Relaxed structures from a DFT study of the reaction N-AlMeCl* + NH3 → N-AlCl(NH2)* + CH4 (co-reactant's ligand exchange; following N-H* + AlMe2Cl → N-AlMeCl* + CH4; the grafted Al is bonded to one N and two NH2 of the surface) on β-Si3N4(0001) with 6.0 NH2 and 6.0 NH per nm²

They can include metastable forms and reference structures, such as a clean host or a free molecule. Learned potentials proposed many of the starting structures, and made any amorphous part.

A slab (AlClH46N70Si45), relaxed in r2SCAN+rVV10 with the first 60 atoms held:
163
Lattice="13.1581 0 0 -6.5791 11.3953 0 0 0 25" pbc="T T F"
H 10.907 0.976 6
H 6.859 1.361 6
H 1.971 1.461 6
H 4.328 4.775 6
H 0.28 5.159 6
H 8.55 5.26 6
H -2.251 8.573 6
H 6.859 8.958 6
H 1.971 9.058 6
H 4.546 1.866 6.36
H -0.657 2.727 6.36
H 9.268 3.005 6.359
H -2.033 5.664 6.36
H 5.922 6.525 6.36
H 2.69 6.803 6.359
H 4.546 9.463 6.36
H -0.657 10.323 6.36
H -3.89 10.602 6.359
N 8.772 0 7.197
Si 10.487 0.212 7.197
Si 7.731 1.378 7.197
Si 1.52 2.207 7.197
N -0.203 2.392 7.197
N 4.609 2.426 7.197
N 8.752 2.779 7.197
N 2.193 3.798 7.197
Si 3.908 4.011 7.197
Si 1.152 5.177 7.197
Si 8.099 6.006 7.197
N -1.97 6.225 7.197
N 6.376 6.19 7.197
N 2.173 6.577 7.197
N -4.386 7.597 7.197
Si -2.672 7.809 7.197
Si 7.731 8.975 7.197
Si 1.52 9.804 7.197
N -0.203 9.989 7.197
N 4.609 10.023 7.197
N -4.406 10.375 7.197
N 4.386 0 8.649
N 10.985 1.02 8.649
N 1.97 1.372 8.649
N 6.782 1.406 8.649
Si 5.059 1.591 8.649
Si -1.152 2.42 8.649
Si 9.251 3.586 8.649
N -2.193 3.798 8.649
N 4.406 4.818 8.649
N 0.203 5.205 8.649
N 8.549 5.171 8.649
Si -1.52 5.39 8.649
Si 5.427 6.218 8.649
Si 2.672 7.384 8.649
N 4.386 7.597 8.649
N -2.173 8.617 8.649
N 1.97 8.969 8.649
N 6.782 9.003 8.649
Si 5.059 9.188 8.649
Si -1.152 10.017 8.649
Si -3.908 11.183 8.649
N 8.773 0.001 10.115
Si 10.492 0.204 10.091
Si 7.742 1.392 10.096
Si 1.509 2.206 10.102
N -0.213 2.404 10.087
N 4.61 2.405 10.089
N 8.753 2.801 10.095
N 2.193 3.798 10.129
Si 3.914 3.998 10.109
Si 1.158 5.186 10.103
Si 8.084 6.01 10.103
N -1.962 6.215 10.095
N 6.356 6.193 10.105
N 2.186 6.588 10.098
N -4.388 7.602 10.134
Si -2.666 7.798 10.104
Si 7.731 8.987 10.1
Si 1.511 9.809 10.092
N -0.216 9.973 10.101
N 4.612 10.01 10.101
N -4.402 10.386 10.098
N 10.978 1.038 11.516
N 6.791 1.399 11.538
Si 5.074 1.549 11.528
Si -1.161 2.425 11.543
N 1.983 8.98 11.541
N 1.956 1.368 11.554
Si 9.243 3.613 11.556
N -2.194 3.811 11.648
N 4.404 4.793 11.573
N 0.219 5.236 11.561
N 8.536 5.192 11.559
Si -1.503 5.395 11.562
Si 5.407 6.201 11.566
Si 2.677 7.398 11.554
N -2.169 8.587 11.57
N 6.778 9.007 11.551
Si 5.052 9.221 11.594
Si -1.143 9.977 11.576
Si -3.915 11.189 11.564
N 4.388 7.605 11.676
N -2.188 11.356 11.656
N -0.146 2.428 12.918
N 4.566 2.399 12.893
N 8.721 2.762 12.937
N 6.415 6.202 12.947
Si 10.496 0.264 12.984
Si 7.712 1.387 13.004
Si 1.546 2.213 13.017
Si 3.915 3.957 13.035
Si 1.153 5.161 13.021
Si 8.106 5.995 13.034
N -2.024 6.252 12.951
N 2.175 6.541 12.954
Si -2.695 7.818 13.031
Si 7.706 8.947 12.991
Si 1.601 9.846 12.98
N -0.111 9.972 12.965
N 4.578 10.089 12.979
N -4.437 10.321 12.957
N 8.783 0.041 13.133
N 2.2 3.805 13.154
N 8.749 7.595 13.196
H 4.215 1.78 13.62
H 9.496 2.667 13.6
H -0.483 3.105 13.602
H -2.423 5.61 13.634
H -3.666 10.248 13.623
H -0.441 10.677 13.628
H 2.911 6.545 13.655
H 5.927 6.502 13.785
N 10.857 1.274 14.341
N 6.726 1.272 14.421
N 2.111 1.414 14.429
N 0.161 5.083 14.431
N -2.272 8.74 14.43
N 2.303 9.062 14.418
H 11.83 1.493 14.501
N 8.658 5.185 14.45
N 6.653 9.041 14.451
H 1.869 0.46 14.632
H 6.057 2.008 14.598
H 8.391 4.222 14.589
N 4.45 4.467 14.57
H -0.497 5.831 14.59
H 1.978 8.11 14.561
H -1.295 8.952 14.569
Al 4.494 9.26 14.636
H 5.433 4.661 14.69
H 6.827 9.949 14.88
H 3.921 5.13 15.111
H 6.948 8.355 15.142
H 10.422 0.919 15.184
H 2.068 9.605 15.247
H 7.249 1.054 15.259
H 2.268 1.977 15.251
H 0.65 4.83 15.278
H 8.627 5.717 15.308
H -2.71 8.435 15.288
Cl 4.455 7.294 15.685
N 4.429 10.335 16.124
H 5.018 11.144 16.251
H 4.427 9.826 16.999

A slab (AlClH46N70Si45), relaxed in r2SCAN+rVV10 with the first 60 atoms held:
163
Lattice="13.1581 0 0 -6.5791 11.3953 0 0 0 25" pbc="T T F"
H 10.907 0.976 6
H 6.859 1.361 6
H 1.971 1.461 6
H 4.328 4.775 6
H 0.28 5.159 6
H 8.55 5.26 6
H -2.251 8.573 6
H 6.859 8.958 6
H 1.971 9.058 6
H 4.546 1.866 6.36
H -0.657 2.727 6.36
H 9.269 3.005 6.359
H -2.033 5.664 6.36
H 5.922 6.525 6.36
H 2.689 6.803 6.359
H 4.546 9.463 6.36
H -0.657 10.323 6.36
H -3.89 10.602 6.359
N 8.772 0 7.197
Si 10.487 0.212 7.197
Si 7.731 1.379 7.197
Si 1.52 2.207 7.197
N -0.203 2.392 7.197
N 4.609 2.426 7.197
N 8.752 2.779 7.197
N 2.193 3.798 7.197
Si 3.908 4.011 7.197
Si 1.152 5.177 7.197
Si 8.099 6.006 7.197
N -1.97 6.225 7.197
N 6.376 6.191 7.197
N 2.173 6.577 7.197
N -4.386 7.597 7.197
Si -2.672 7.809 7.197
Si 7.731 8.975 7.197
Si 1.52 9.804 7.197
N -0.203 9.989 7.197
N 4.609 10.023 7.197
N -4.406 10.375 7.197
N 4.386 0 8.649
N 10.985 1.02 8.649
N 1.97 1.372 8.649
N 6.783 1.406 8.649
Si 5.059 1.591 8.649
Si -1.152 2.42 8.649
Si 9.251 3.586 8.649
N -2.193 3.799 8.649
N 4.406 4.818 8.649
N 0.203 5.205 8.649
N 8.549 5.171 8.649
Si -1.52 5.389 8.649
Si 5.427 6.218 8.649
Si 2.672 7.384 8.649
N 4.386 7.597 8.649
N -2.173 8.617 8.649
N 1.97 8.969 8.649
N 6.782 9.003 8.649
Si 5.059 9.188 8.649
Si -1.152 10.017 8.649
Si -3.908 11.183 8.649
N 8.771 0 10.119
Si 10.492 0.202 10.094
Si 7.743 1.393 10.098
Si 1.507 2.206 10.1
N -0.215 2.401 10.088
N 4.614 2.407 10.092
N 8.752 2.802 10.097
N 2.192 3.798 10.131
Si 3.914 3.997 10.104
Si 1.155 5.187 10.102
Si 8.083 6.008 10.107
N -1.965 6.215 10.093
N 6.357 6.192 10.102
N 2.184 6.585 10.092
N -4.389 7.601 10.138
Si -2.667 7.799 10.105
Si 7.731 8.987 10.104
Si 1.511 9.806 10.094
N -0.215 9.971 10.1
N 4.612 10.01 10.098
N -4.396 10.383 10.093
N 10.98 1.026 11.525
N 1.96 1.363 11.548
N 6.798 1.408 11.547
Si 5.083 1.557 11.537
Si -1.17 2.42 11.541
Si 2.68 7.392 11.546
N 1.979 8.97 11.54
Si -3.894 11.19 11.548
Si 9.236 3.615 11.562
N -2.2 3.809 11.645
N 4.407 4.795 11.568
N 0.21 5.236 11.557
N 8.524 5.192 11.569
Si -1.514 5.395 11.56
Si 5.417 6.206 11.571
N -2.17 8.588 11.572
N 6.783 9.025 11.562
Si 5.053 9.218 11.588
Si -1.136 9.974 11.577
N -2.171 11.363 11.649
N 4.389 7.603 11.659
N -0.152 2.432 12.911
N 4.551 2.4 12.908
N 8.736 2.75 12.945
N -2.047 6.25 12.945
N 2.189 6.517 12.94
N -4.388 10.326 12.939
Si 10.506 0.245 12.998
Si 7.726 1.377 13.011
Si 1.535 2.201 13.004
Si 3.897 3.965 13.004
Si 1.144 5.153 13.014
Si 8.08 6.008 13.042
N 6.394 6.207 12.965
Si -2.711 7.821 13.032
Si 7.715 8.988 13.006
Si 1.61 9.832 12.986
N -0.103 9.969 12.966
N 4.565 10.062 12.978
N 8.791 0.027 13.151
N 2.188 3.789 13.154
N 8.729 7.611 13.214
H 4.154 1.774 13.606
H 9.518 2.652 13.6
H -0.486 3.109 13.596
H -2.469 5.609 13.618
H 2.975 6.406 13.575
H -3.614 10.24 13.599
H -0.43 10.677 13.628
H 5.92 6.654 13.777
N 10.894 1.255 14.345
N 6.726 1.265 14.418
N 2.099 1.389 14.422
N 0.144 5.087 14.417
N 8.665 5.189 14.443
N -2.267 8.738 14.427
N 2.313 9.002 14.402
H 1.877 0.412 14.533
H 11.875 1.464 14.462
N 4.332 4.699 14.497
H -0.54 5.819 14.541
H 2.005 8.033 14.461
N 6.702 9.231 14.47
H 6.05 2.002 14.565
H 8.406 4.222 14.569
H -1.287 8.945 14.555
Al 4.517 9.109 14.573
H 5.308 4.888 14.677
H 6.812 10.205 14.746
H 4.125 6.641 15.135
N 4.786 7.403 15.149
H 10.534 0.883 15.215
H 7.065 8.673 15.238
H 7.24 1.07 15.267
H 1.973 1.898 15.285
H 3.9 4.244 15.29
H 0.626 4.878 15.28
H 8.611 5.71 15.307
H -2.697 8.437 15.29
H 2.037 9.475 15.26
H 5.201 7.399 16.075
Cl 4.425 10.282 16.462
